Relaxed structures from a DFT study of AlMe3 adsorbed on bare IrO2(110)

They can include metastable forms and reference structures, such as a clean host or a free molecule. Learned potentials proposed many of the starting structures, and made any amorphous part.

A slab (AlC3H9Ir36O72), relaxed in r2SCAN+rVV10 with the first 36 atoms held:
121
Lattice="11.395 0 0 -4.3741 10.5221 0 0 0 30" pbc="T T F"
O 0 0 5
O 8.767 1.754 5
O 6.139 3.507 5
O 3.51 5.261 5
O 0.882 7.015 5
O -1.746 8.768 5
O 2.398 0.747 6.21
Ir 4.383 0.877 6.21
Ir 10.081 0.877 6.21
O 6.369 1.006 6.21
O -0.23 2.501 6.21
Ir 1.755 2.631 6.21
Ir 7.453 2.631 6.21
O 3.741 2.76 6.21
O 8.537 4.255 6.21
Ir -0.873 4.384 6.21
Ir 4.824 4.384 6.21
O 1.113 4.513 6.21
O 5.908 6.008 6.21
Ir 2.196 6.138 6.21
Ir 7.894 6.138 6.21
O -1.516 6.267 6.21
O 3.28 7.762 6.21
Ir -0.432 7.891 6.21
Ir 5.266 7.891 6.21
O 7.251 8.021 6.21
O 0.652 9.516 6.21
Ir -3.06 9.645 6.21
Ir 2.638 9.645 6.21
O 4.623 9.774 6.21
O 0 0 7.419
O 8.767 1.754 7.419
O 6.139 3.507 7.419
O 3.51 5.261 7.419
O 0.882 7.015 7.419
O -1.746 8.768 7.419
O 4.326 0.79 8.124
O 1.701 2.541 8.131
O -0.975 4.226 8.126
O 7.791 5.979 8.124
O 5.186 7.788 8.128
O 2.584 9.567 8.129
O 6.755 1.587 9.327
Ir 3.07 1.706 9.349
O 4.138 3.341 9.325
Ir 0.421 3.477 9.34
O 1.505 5.104 9.319
Ir 9.189 5.228 9.341
O -1.122 6.853 9.313
Ir 6.559 6.983 9.331
O 7.642 8.611 9.305
Ir 3.911 8.752 9.349
O 5.008 10.366 9.323
Ir 1.296 10.489 9.348
O 1.966 0.096 9.389
Ir 8.743 1.723 9.372
O -0.664 1.854 9.409
Ir 6.119 3.474 9.372
O 8.102 3.605 9.416
Ir 3.488 5.231 9.366
O 5.476 5.358 9.413
Ir 0.861 6.986 9.375
O 2.845 7.116 9.399
Ir -1.767 8.735 9.361
O 0.217 8.866 9.382
Ir 7 10.493 9.365
O 7.956 6.237 10.549
O 5.301 7.953 10.539
O 4.372 0.816 10.56
O 1.791 2.665 10.554
O -0.806 4.475 10.558
O 2.591 9.626 10.579
O 8.723 1.694 11.326
O 6.101 3.437 11.326
O 3.471 5.199 11.318
O 0.841 6.972 11.345
O -1.799 8.71 11.314
O 6.998 10.486 11.316
Ir 5.246 7.835 12.44
Ir 10.054 0.828 12.544
Ir 1.722 2.587 12.464
O 3.702 2.729 12.52
O 8.494 4.18 12.524
Ir -0.914 4.312 12.471
Ir 4.793 4.329 12.548
O 5.872 5.954 12.542
Ir 7.847 6.06 12.457
O 3.281 7.702 12.547
Ir -0.544 7.798 12.538
O 4.621 9.723 12.492
O 2.359 0.712 12.583
O -0.257 2.447 12.56
Ir 7.407 2.559 12.563
O 1.08 4.468 12.602
Ir 2.197 6.082 12.551
O -1.58 6.174 12.576
O 7.218 7.962 12.561
Ir -3.101 9.601 12.551
Ir 2.643 9.595 12.638
Ir 4.337 0.869 12.679
O 6.323 0.955 12.661
O 0.589 9.452 12.93
O 8.752 1.715 13.723
O 6.118 3.486 13.72
O 3.494 5.215 13.721
O -1.834 8.675 13.724
O 6.972 10.453 13.716
O 0.891 7.023 13.828
Al 1.025 8.632 14.572
C 4.175 1.085 14.711
C 2.988 9.56 14.736
H 4.02 9.918 14.75
H 3.662 2.033 14.908
H 3.581 0.271 15.132
H 5.152 1.147 15.193
H 3.059 8.579 15.252
H 2.455 10.271 15.379
H -0.79 8.575 16.311
C 0.292 8.713 16.352
H 0.707 7.883 16.933
H 0.497 9.638 16.892

A slab (AlC3H9Ir36O72), relaxed in r2SCAN+rVV10 with the first 36 atoms held:
121
Lattice="11.395 0 0 -4.3741 10.5221 0 0 0 30" pbc="T T F"
O 0 0 5
O 8.767 1.754 5
O 6.139 3.507 5
O 3.51 5.261 5
O 0.882 7.015 5
O -1.746 8.768 5
O 2.398 0.747 6.21
Ir 4.383 0.877 6.21
Ir 10.081 0.877 6.21
O 6.369 1.006 6.21
O -0.23 2.501 6.21
Ir 1.755 2.631 6.21
Ir 7.453 2.631 6.21
O 3.741 2.76 6.21
O 8.537 4.255 6.21
Ir -0.873 4.384 6.21
Ir 4.824 4.384 6.21
O 1.113 4.513 6.21
O 5.908 6.008 6.21
Ir 2.196 6.138 6.21
Ir 7.894 6.138 6.21
O -1.516 6.267 6.21
O 3.28 7.762 6.21
Ir -0.432 7.891 6.21
Ir 5.266 7.891 6.21
O 7.251 8.021 6.21
O 0.652 9.516 6.21
Ir -3.06 9.645 6.21
Ir 2.638 9.645 6.21
O 4.623 9.774 6.21
O 0 0 7.419
O 8.767 1.754 7.419
O 6.139 3.507 7.419
O 3.51 5.261 7.419
O 0.882 7.015 7.419
O -1.746 8.768 7.419
O 4.515 1.078 8.124
O 1.845 2.782 8.131
O -0.79 4.509 8.124
O 7.977 6.261 8.124
O 5.371 8.033 8.13
O 2.773 9.844 8.124
Ir 5.735 0.056 9.338
O 2.023 0.189 9.294
Ir 3.105 1.815 9.337
O -0.606 1.949 9.286
O 8.167 3.7 9.29
Ir -2.148 5.32 9.344
O 5.543 5.449 9.286
O 2.909 7.202 9.293
Ir 3.995 8.824 9.337
O 0.277 8.954 9.278
Ir 0.038 0.067 9.37
O 6.821 1.683 9.442
Ir 8.811 1.812 9.36
O 4.192 3.438 9.43
Ir 0.459 3.582 9.351
Ir 6.176 3.571 9.36
O 1.565 5.193 9.425
Ir 3.558 5.321 9.37
O -1.064 6.944 9.407
Ir 0.924 7.075 9.367
Ir 6.642 7.059 9.35
O 7.705 8.7 9.425
Ir -1.706 8.83 9.367
O 5.076 10.452 9.43
O 4.317 0.791 10.55
O 2.584 9.551 10.55
O 1.703 2.578 10.557
O -0.879 4.43 10.565
O 7.939 6.15 10.565
O 5.237 7.823 10.557
O 0.096 0.175 11.333
O 8.902 1.9 11.297
O 6.222 3.688 11.297
O 3.636 5.417 11.332
O 0.977 7.158 11.324
O -1.649 8.91 11.324
Ir 4.49 1.043 12.45
Ir 7.527 2.742 12.426
Ir 2.75 9.807 12.45
O 6.458 1.139 12.459
Ir 1.886 2.82 12.455
O 1.256 4.695 12.472
Ir 5.391 8.084 12.455
O 7.364 8.222 12.474
O 0.755 9.67 12.545
O 2.506 0.932 12.598
Ir 10.226 1.066 12.573
O -0.094 2.691 12.626
O 3.87 2.933 12.554
Ir 4.944 4.59 12.572
O 6.032 6.207 12.625
Ir 2.321 6.316 12.553
O -1.404 6.433 12.638
O 3.41 7.933 12.598
Ir -0.327 8.048 12.56
Ir -2.943 9.828 12.553
O 4.734 9.96 12.554
Ir -0.72 4.569 12.68
Ir 8.006 6.349 12.679
O 8.64 4.409 13.009
O 0.102 0.152 13.734
O 3.612 5.413 13.733
O 1.017 7.2 13.715
O -1.626 8.964 13.715
O 8.782 1.996 13.821
O 6.357 3.614 13.82
Al 8.056 3.535 14.629
C -0.395 4.567 14.709
C 7.884 6.64 14.709
H 0.685 4.586 14.879
H 7.541 7.663 14.888
H -0.786 3.651 15.164
H -0.819 5.443 15.196
H 7.15 5.958 15.151
H -2.546 6.527 15.201
C 8.178 3.719 16.542
H 8.759 4.585 16.856
H 8.645 2.83 16.974
H 7.178 3.815 16.972

A slab (AlC3H9Ir36O72), relaxed in r2SCAN+rVV10 with the first 36 atoms held:
121
Lattice="11.395 0 0 -4.3741 10.5221 0 0 0 30" pbc="T T F"
O 0 0 5
O 8.767 1.754 5
O 6.139 3.507 5
O 3.51 5.261 5
O 0.882 7.015 5
O -1.746 8.768 5
O 2.398 0.747 6.21
Ir 4.383 0.877 6.21
Ir 10.081 0.877 6.21
O 6.369 1.006 6.21
O -0.23 2.501 6.21
Ir 1.755 2.631 6.21
Ir 7.453 2.631 6.21
O 3.741 2.76 6.21
O 8.537 4.255 6.21
Ir -0.873 4.384 6.21
Ir 4.824 4.384 6.21
O 1.113 4.513 6.21
O 5.908 6.008 6.21
Ir 2.196 6.138 6.21
Ir 7.894 6.138 6.21
O -1.516 6.267 6.21
O 3.28 7.762 6.21
Ir -0.432 7.891 6.21
Ir 5.266 7.891 6.21
O 7.251 8.021 6.21
O 0.652 9.516 6.21
Ir -3.06 9.645 6.21
Ir 2.638 9.645 6.21
O 4.623 9.774 6.21
O 0 0 7.419
O 8.767 1.754 7.419
O 6.139 3.507 7.419
O 3.51 5.261 7.419
O 0.882 7.015 7.419
O -1.746 8.768 7.419
O 4.52 1.076 8.124
O 1.887 2.832 8.124
O -0.782 4.536 8.13
O 7.976 6.262 8.124
O 5.349 8.015 8.123
O 2.743 9.787 8.13
Ir 5.741 0.056 9.337
O 2.023 0.186 9.278
Ir 3.107 1.81 9.338
O -0.605 1.943 9.294
Ir 0.477 3.568 9.337
O 8.161 3.703 9.286
O 5.538 5.454 9.29
Ir 6.619 7.074 9.344
O 2.915 7.203 9.285
O 0.281 8.955 9.293
Ir 0.04 0.062 9.368
O 6.823 1.684 9.43
Ir 8.805 1.821 9.37
O 4.193 3.437 9.442
Ir 6.183 3.566 9.36
O 1.564 5.192 9.43
Ir -2.169 5.336 9.35
Ir 3.548 5.324 9.359
O -1.063 6.947 9.424
Ir 0.93 7.075 9.37
O 7.703 8.698 9.407
Ir -1.704 8.829 9.367
Ir 4.014 8.813 9.35
O 5.077 10.453 9.425
O 4.33 0.782 10.55
O 1.689 2.544 10.55
O -0.925 4.332 10.557
O 7.887 6.183 10.565
O 5.311 7.904 10.565
O 2.609 9.576 10.557
O 0.097 0.142 11.324
O 8.863 1.929 11.333
O 6.274 3.653 11.298
O 3.595 5.441 11.297
O 1.008 7.171 11.332
O -1.651 8.912 11.324
Ir 4.497 1.039 12.45
Ir 1.863 2.797 12.45
Ir 4.9 4.495 12.426
O 2.502 0.901 12.546
O 3.83 2.893 12.46
Ir -0.742 4.573 12.456
O -1.372 6.449 12.47
Ir 2.763 9.838 12.455
O 4.736 9.976 12.476
Ir 10.199 1.06 12.553
O 6.48 1.192 12.555
O -0.122 2.686 12.598
Ir 7.598 2.82 12.574
O 8.674 4.445 12.627
O 1.242 4.687 12.554
Ir 2.316 6.344 12.572
O 3.404 7.96 12.624
Ir -0.307 8.07 12.552
O 7.364 8.187 12.637
O 0.783 9.687 12.597
Ir -2.954 9.802 12.559
Ir 8.048 6.322 12.68
Ir 5.379 8.102 12.679
O 6.013 6.163 13.009
O 0.121 0.195 13.715
O 8.87 1.906 13.735
O 0.984 7.167 13.733
O -1.61 8.954 13.714
O 6.154 3.751 13.822
O 3.729 5.368 13.819
Al 5.426 5.291 14.629
C 8.378 6.321 14.707
C 5.259 8.387 14.709
H -1.935 6.303 14.873
H 4.962 9.424 14.894
H 4.493 7.734 15.14
H 7.96 5.421 15.172
H 7.988 7.215 15.19
H 6.214 8.226 15.207
C 5.535 5.481 16.543
H 6.166 6.312 16.858
H 5.94 4.569 16.986
H 4.538 5.644 16.959

A slab (AlC3H9Ir36O72), relaxed in r2SCAN+rVV10 with the first 36 atoms held:
121
Lattice="11.395 0 0 -4.3741 10.5221 0 0 0 30" pbc="T T F"
O 0 0 5
O 8.767 1.754 5
O 6.139 3.507 5
O 3.51 5.261 5
O 0.882 7.015 5
O -1.746 8.768 5
O 2.398 0.747 6.21
Ir 4.383 0.877 6.21
Ir 10.081 0.877 6.21
O 6.369 1.006 6.21
O -0.23 2.501 6.21
Ir 1.755 2.631 6.21
Ir 7.453 2.631 6.21
O 3.741 2.76 6.21
O 8.537 4.255 6.21
Ir -0.873 4.384 6.21
Ir 4.824 4.384 6.21
O 1.113 4.513 6.21
O 5.908 6.008 6.21
Ir 2.196 6.138 6.21
Ir 7.894 6.138 6.21
O -1.516 6.267 6.21
O 3.28 7.762 6.21
Ir -0.432 7.891 6.21
Ir 5.266 7.891 6.21
O 7.251 8.021 6.21
O 0.652 9.516 6.21
Ir -3.06 9.645 6.21
Ir 2.638 9.645 6.21
O 4.623 9.774 6.21
O 0 0 7.419
O 8.767 1.754 7.419
O 6.139 3.507 7.419
O 3.51 5.261 7.419
O 0.882 7.015 7.419
O -1.746 8.768 7.419
O 4.247 0.676 8.124
O 1.622 2.43 8.126
O -1.007 4.181 8.124
O 7.802 5.999 8.128
O 5.124 7.678 8.113
O 2.545 9.507 8.128
O 6.742 1.567 9.288
Ir 3.029 1.694 9.342
O 4.114 3.319 9.28
Ir 0.402 3.447 9.342
O 1.485 5.073 9.28
Ir 9.169 5.201 9.339
O -1.141 6.827 9.287
Ir 6.524 6.964 9.337
O 7.614 8.582 9.288
Ir 3.927 8.698 9.336
O 5.003 10.325 9.288
Ir 1.283 10.463 9.338
O 1.944 0.07 9.45
Ir 8.729 1.689 9.368
Ir 6.098 3.447 9.366
O 8.085 3.576 9.437
Ir 3.47 5.199 9.365
O 5.456 5.328 9.418
Ir 0.842 6.954 9.366
O 2.826 7.083 9.418
Ir -1.791 8.708 9.367
O 0.199 8.838 9.436
Ir 6.981 10.462 9.382
O -0.681 1.822 9.45
O 5.238 7.849 10.54
O 4.438 0.952 10.556
O 1.816 2.721 10.561
O -0.824 4.463 10.556
O 7.937 6.218 10.554
O 2.695 9.715 10.553
O 8.669 1.615 11.32
O 6.043 3.38 11.317
O 3.421 5.127 11.321
O 0.801 6.876 11.316
O -1.836 8.624 11.318
O 6.925 10.379 11.354
Ir 4.281 0.722 12.458
Ir 1.651 2.474 12.466
Ir 7.339 2.484 12.545
O 8.432 4.111 12.524
Ir -0.977 4.23 12.459
Ir 7.784 5.987 12.458
Ir -0.524 7.73 12.544
O 0.559 9.364 12.522
Ir 2.539 9.486 12.456
O 2.301 0.596 12.553
Ir 9.945 0.744 12.557
O 6.27 0.85 12.586
O -0.333 2.354 12.555
O 3.642 2.608 12.581
Ir 4.722 4.237 12.553
O 1.01 4.364 12.582
O 5.81 5.86 12.554
Ir 2.099 5.987 12.552
O -1.622 6.116 12.587
O 3.18 7.615 12.551
Ir 5.168 7.747 12.622
O 7.157 7.867 12.618
Ir -3.131 9.468 12.556
O 4.517 9.629 12.615
O 8.663 1.651 13.715
O 6.039 3.36 13.714
O 3.398 5.093 13.719
O 0.785 6.867 13.714
O -1.798 8.638 13.713
O 6.922 10.369 13.828
C 5.108 7.671 14.67
H 4.486 6.832 14.993
H 6.113 7.512 15.082
H 4.653 8.586 15.077
Al 6.662 9.951 15.522
H 8.746 0.573 15.832
H -2.931 8.123 15.778
C 9.628 0.386 16.445
C -3.344 8.922 16.395
H -2.496 9.562 16.662
H 9.986 1.368 16.772
H 7.67 8.491 17.325
H 4.954 10.364 17.345

A slab (AlC3H9Ir36O72), relaxed in r2SCAN+rVV10 with the first 36 atoms held:
121
Lattice="11.395 0 0 -4.3741 10.5221 0 0 0 30" pbc="T T F"
O 0 0 5
O 8.767 1.754 5
O 6.139 3.507 5
O 3.51 5.261 5
O 0.882 7.015 5
O -1.746 8.768 5
O 2.398 0.747 6.21
Ir 4.383 0.877 6.21
Ir 10.081 0.877 6.21
O 6.369 1.006 6.21
O -0.23 2.501 6.21
Ir 1.755 2.631 6.21
Ir 7.453 2.631 6.21
O 3.741 2.76 6.21
O 8.537 4.255 6.21
Ir -0.873 4.384 6.21
Ir 4.824 4.384 6.21
O 1.113 4.513 6.21
O 5.908 6.008 6.21
Ir 2.196 6.138 6.21
Ir 7.894 6.138 6.21
O -1.516 6.267 6.21
O 3.28 7.762 6.21
Ir -0.432 7.891 6.21
Ir 5.266 7.891 6.21
O 7.251 8.021 6.21
O 0.652 9.516 6.21
Ir -3.06 9.645 6.21
Ir 2.638 9.645 6.21
O 4.623 9.774 6.21
O 0 0 7.419
O 8.767 1.754 7.419
O 6.139 3.507 7.419
O 3.51 5.261 7.419
O 0.882 7.015 7.419
O -1.746 8.768 7.419
O 4.25 0.677 8.126
O 1.622 2.428 8.124
O -0.965 4.246 8.128
O 7.752 5.925 8.114
O 5.173 7.753 8.128
O 2.502 9.444 8.124
O 6.743 1.566 9.28
Ir 3.031 1.694 9.342
O 4.114 3.32 9.28
Ir 0.402 3.448 9.339
O 1.487 5.074 9.288
Ir 9.152 5.212 9.336
O -1.153 6.829 9.289
Ir 6.555 6.945 9.337
O 7.631 8.572 9.289
Ir 3.911 8.71 9.339
O 4.996 10.336 9.287
Ir 1.283 10.463 9.342
O 1.947 0.069 9.45
Ir 8.727 1.694 9.366
O -0.682 1.823 9.436
Ir 6.098 3.446 9.365
O 8.085 3.575 9.418
Ir 3.47 5.201 9.366
O 5.454 5.33 9.418
Ir 0.837 6.955 9.368
O 2.827 7.085 9.437
Ir -1.786 8.709 9.382
O 0.198 8.839 9.45
Ir 6.983 10.458 9.367
O 7.866 6.096 10.54
O 4.444 0.968 10.561
O 1.805 2.71 10.556
O -0.83 4.465 10.553
O 5.324 7.962 10.554
O 2.692 9.721 10.556
O 8.671 1.626 11.316
O 6.05 3.375 11.321
O 3.43 5.124 11.317
O 0.793 6.872 11.32
O 6.923 10.384 11.318
O -1.841 8.626 11.354
Ir 4.28 0.721 12.467
Ir 9.968 0.731 12.544
O -0.335 2.358 12.522
Ir 1.652 2.477 12.458
Ir -0.981 4.234 12.456
Ir 2.105 5.977 12.545
O 3.188 7.611 12.524
Ir 5.169 7.733 12.458
Ir 2.536 9.491 12.459
O 2.296 0.601 12.554
O 6.271 0.855 12.582
Ir 7.351 2.484 12.552
O 3.639 2.611 12.581
O 8.44 4.106 12.551
Ir 4.729 4.234 12.553
O 1.007 4.364 12.586
O 5.809 5.862 12.555
Ir 7.799 5.994 12.622
O -1.608 6.114 12.615
Ir -0.502 7.716 12.557
O 7.146 7.876 12.618
O 0.556 9.366 12.555
Ir -3.196 9.513 12.556
O 4.525 9.62 12.587
O 8.669 1.608 13.714
O 6.027 3.34 13.719
O 3.413 5.114 13.714
O 0.828 6.881 13.715
O 6.921 10.425 13.713
O -1.848 8.62 13.828
C 7.752 5.91 14.671
H 7.234 5.004 14.995
H 8.773 5.861 15.078
H 7.203 6.768 15.081
Al -2.132 8.221 15.522
H -0.197 6.543 15.834
H 6.886 9.187 15.775
C -0.705 7.291 16.444
C -3.617 9.103 16.397
H -3.351 10.127 16.679
H 0.067 7.999 16.763
H -1.089 6.812 17.35
H 7.519 8.575 17.32

A slab (AlC3H9Ir36O72), relaxed in r2SCAN+rVV10 with the first 36 atoms held:
121
Lattice="11.395 0 0 -4.3741 10.5221 0 0 0 30" pbc="T T F"
O 0 0 5
O 8.767 1.754 5
O 6.139 3.507 5
O 3.51 5.261 5
O 0.882 7.015 5
O -1.746 8.768 5
O 2.398 0.747 6.21
Ir 4.383 0.877 6.21
Ir 10.081 0.877 6.21
O 6.369 1.006 6.21
O -0.23 2.501 6.21
Ir 1.755 2.631 6.21
Ir 7.453 2.631 6.21
O 3.741 2.76 6.21
O 8.537 4.255 6.21
Ir -0.873 4.384 6.21
Ir 4.824 4.384 6.21
O 1.113 4.513 6.21
O 5.908 6.008 6.21
Ir 2.196 6.138 6.21
Ir 7.894 6.138 6.21
O -1.516 6.267 6.21
O 3.28 7.762 6.21
Ir -0.432 7.891 6.21
Ir 5.266 7.891 6.21
O 7.251 8.021 6.21
O 0.652 9.516 6.21
Ir -3.06 9.645 6.21
Ir 2.638 9.645 6.21
O 4.623 9.774 6.21
O 0 0 7.419
O 8.767 1.754 7.419
O 6.139 3.507 7.419
O 3.51 5.261 7.419
O 0.882 7.015 7.419
O -1.746 8.768 7.419
O 4.442 0.962 8.129
O 1.841 2.741 8.128
O -0.767 4.548 8.124
O 8 6.302 8.126
O 5.323 7.987 8.131
O 2.702 9.743 8.124
Ir 5.728 0.036 9.349
O 2.015 0.16 9.32
Ir 3.112 1.774 9.35
O -0.619 1.915 9.302
Ir 0.465 3.542 9.331
O 8.145 3.672 9.31
Ir -2.166 5.297 9.341
O 5.518 5.422 9.316
Ir 6.602 7.049 9.34
O 2.885 7.185 9.322
Ir 3.953 8.819 9.349
O 0.269 8.939 9.324
Ir 0.023 0.032 9.365
O 6.806 1.66 9.385
Ir 8.79 1.79 9.361
O 4.178 3.41 9.401
Ir 6.162 3.54 9.375
O 1.547 5.167 9.416
Ir 3.535 5.295 9.366
O -1.079 6.921 9.419
Ir 0.905 7.051 9.372
O 7.688 8.672 9.412
Ir -1.72 8.803 9.372
O 5.058 10.429 9.391
O 1.719 2.567 10.539
O -0.936 4.285 10.549
O 4.432 0.899 10.579
O 7.828 6.048 10.558
O 5.229 7.854 10.554
O 2.651 9.709 10.56
O 0.027 0.043 11.316
O 8.824 1.818 11.313
O 6.184 3.557 11.344
O 3.554 5.33 11.318
O 0.925 7.091 11.326
O -1.698 8.835 11.325
Ir 1.779 2.694 12.44
O 2.405 0.805 12.494
Ir 7.569 2.731 12.537
O 3.744 2.827 12.546
Ir -0.822 4.469 12.457
O 1.153 4.575 12.541
Ir 2.232 6.2 12.548
Ir 7.939 6.216 12.471
O -1.469 6.349 12.522
O 3.323 7.799 12.523
Ir 5.303 7.942 12.464
Ir -3.028 9.701 12.543
Ir 4.382 0.934 12.638
Ir 10.126 0.927 12.551
O -0.193 2.567 12.562
Ir 4.828 4.447 12.551
O 8.606 4.356 12.576
O 5.945 6.061 12.603
Ir -0.382 7.97 12.562
O 7.282 8.082 12.558
O 4.666 9.817 12.584
O 0.702 9.574 12.661
Ir 2.687 9.659 12.68
O 6.436 1.077 12.928
O 0.053 0.075 13.716
O 8.859 1.853 13.723
O 3.531 5.313 13.721
O 0.907 7.042 13.72
O -1.727 8.813 13.722
O 6.135 3.507 13.828
Al 6.003 1.898 14.57
C 4.04 0.968 14.737
C 2.848 9.447 14.713
H 3.01 0.605 14.751
H 3.348 8.494 14.911
H 3.449 10.255 15.132
H 1.869 9.397 15.193
H 3.964 1.949 15.252
H 4.577 0.262 15.379
H 7.817 1.95 16.312
C 6.734 1.815 16.351
H 6.526 0.89 16.889
H 6.32 2.644 16.935

A slab (AlC3H9Ir36O72), relaxed in r2SCAN+rVV10 with the first 36 atoms held:
121
Lattice="11.395 0 0 -4.3741 10.5221 0 0 0 30" pbc="T T F"
O 0 0 5
O 8.767 1.754 5
O 6.139 3.507 5
O 3.51 5.261 5
O 0.882 7.015 5
O -1.746 8.768 5
O 2.398 0.747 6.21
Ir 4.383 0.877 6.21
Ir 10.081 0.877 6.21
O 6.369 1.006 6.21
O -0.23 2.501 6.21
Ir 1.755 2.631 6.21
Ir 7.453 2.631 6.21
O 3.741 2.76 6.21
O 8.537 4.255 6.21
Ir -0.873 4.384 6.21
Ir 4.824 4.384 6.21
O 1.113 4.513 6.21
O 5.908 6.008 6.21
Ir 2.196 6.138 6.21
Ir 7.894 6.138 6.21
O -1.516 6.267 6.21
O 3.28 7.762 6.21
Ir -0.432 7.891 6.21
Ir 5.266 7.891 6.21
O 7.251 8.021 6.21
O 0.652 9.516 6.21
Ir -3.06 9.645 6.21
Ir 2.638 9.645 6.21
O 4.623 9.774 6.21
O 0 0 7.419
O 8.767 1.754 7.419
O 6.139 3.507 7.419
O 3.51 5.261 7.419
O 0.882 7.015 7.419
O -1.746 8.768 7.419
O 4.248 0.667 8.124
O 1.638 2.449 8.125
O -0.994 4.206 8.126
O 7.775 5.958 8.126
O 5.143 7.713 8.125
O 2.495 9.44 8.124
O 6.74 1.562 9.28
Ir 3.032 1.687 9.339
O 4.113 3.315 9.28
Ir 0.399 3.444 9.339
O 1.48 5.068 9.285
Ir 9.165 5.197 9.345
O -1.149 6.817 9.291
Ir 6.538 6.951 9.339
O 7.622 8.573 9.285
Ir 3.904 8.708 9.339
O 4.992 10.332 9.28
Ir 1.281 10.458 9.344
O 1.943 0.064 9.444
Ir 8.724 1.689 9.364
O -0.683 1.817 9.426
Ir 6.095 3.443 9.364
O 8.081 3.571 9.415
Ir 3.466 5.195 9.369
O 5.45 5.328 9.426
Ir 0.837 6.948 9.371
O 2.823 7.08 9.444
Ir -1.79 8.701 9.371
Ir 6.977 10.456 9.369
O 0.196 8.832 9.451
O 1.816 2.71 10.55
O 5.316 7.978 10.55
O 4.442 0.963 10.562
O -0.873 4.37 10.558
O 7.881 6.132 10.558
O 2.695 9.733 10.562
O 8.67 1.599 11.318
O 6.033 3.359 11.318
O 3.412 5.116 11.322
O 0.789 6.871 11.324
O -1.843 8.627 11.324
O 6.925 10.376 11.322
O 8.433 4.099 12.424
O 2.305 0.593 12.536
Ir 4.285 0.721 12.472
O -0.308 2.335 12.488
Ir 1.666 2.47 12.451
Ir 7.353 2.481 12.537
Ir -0.962 4.224 12.501
O 5.784 5.873 12.488
Ir 7.78 5.994 12.501
O -1.615 6.118 12.543
O 3.173 7.618 12.536
Ir -0.534 7.739 12.548
Ir 5.152 7.747 12.451
O 0.551 9.365 12.543
Ir 2.531 9.495 12.472
Ir 9.986 0.728 12.551
O 6.272 0.861 12.614
O 3.648 2.61 12.612
Ir 4.723 4.239 12.551
O 1.029 4.353 12.582
Ir 2.096 5.983 12.555
O 7.135 7.882 12.583
Ir -3.165 9.493 12.555
O 4.52 9.631 12.612
O 8.699 1.668 13.724
O 6.086 3.412 13.724
O 3.428 5.135 13.723
O 0.773 6.857 13.727
O -1.85 8.607 13.727
O 6.936 10.397 13.723
H 9.758 3.584 14.223
H 7.445 5.126 14.224
H -0.608 5.194 14.608
H 8.536 6.694 14.609
C -1 4.213 14.911
C 7.782 5.954 14.913
H -0.201 3.578 15.285
H 6.889 6.449 15.288
Al 8.836 4.704 16.02
H 8.208 3.032 17.79
C 8.467 4.095 17.814
H 7.637 4.628 18.281
H 9.343 4.191 18.461

The free adsorbate (AlC3H9), relaxed in r2SCAN+rVV10:
13
AlC3H9
Al -0.009 0.013 0.012
C -1.249 1.19 -0.931
H -1.971 0.593 -1.501
H -0.749 1.834 -1.66
H -1.835 1.826 -0.264
C -0.368 -0.574 1.84
H -0.599 -1.645 1.861
H -1.203 -0.056 2.316
H 0.51 -0.45 2.482
C 1.608 -0.602 -0.896
H 2.029 -1.512 -0.462
H 1.448 -0.78 -1.963
H 2.389 0.164 -0.833
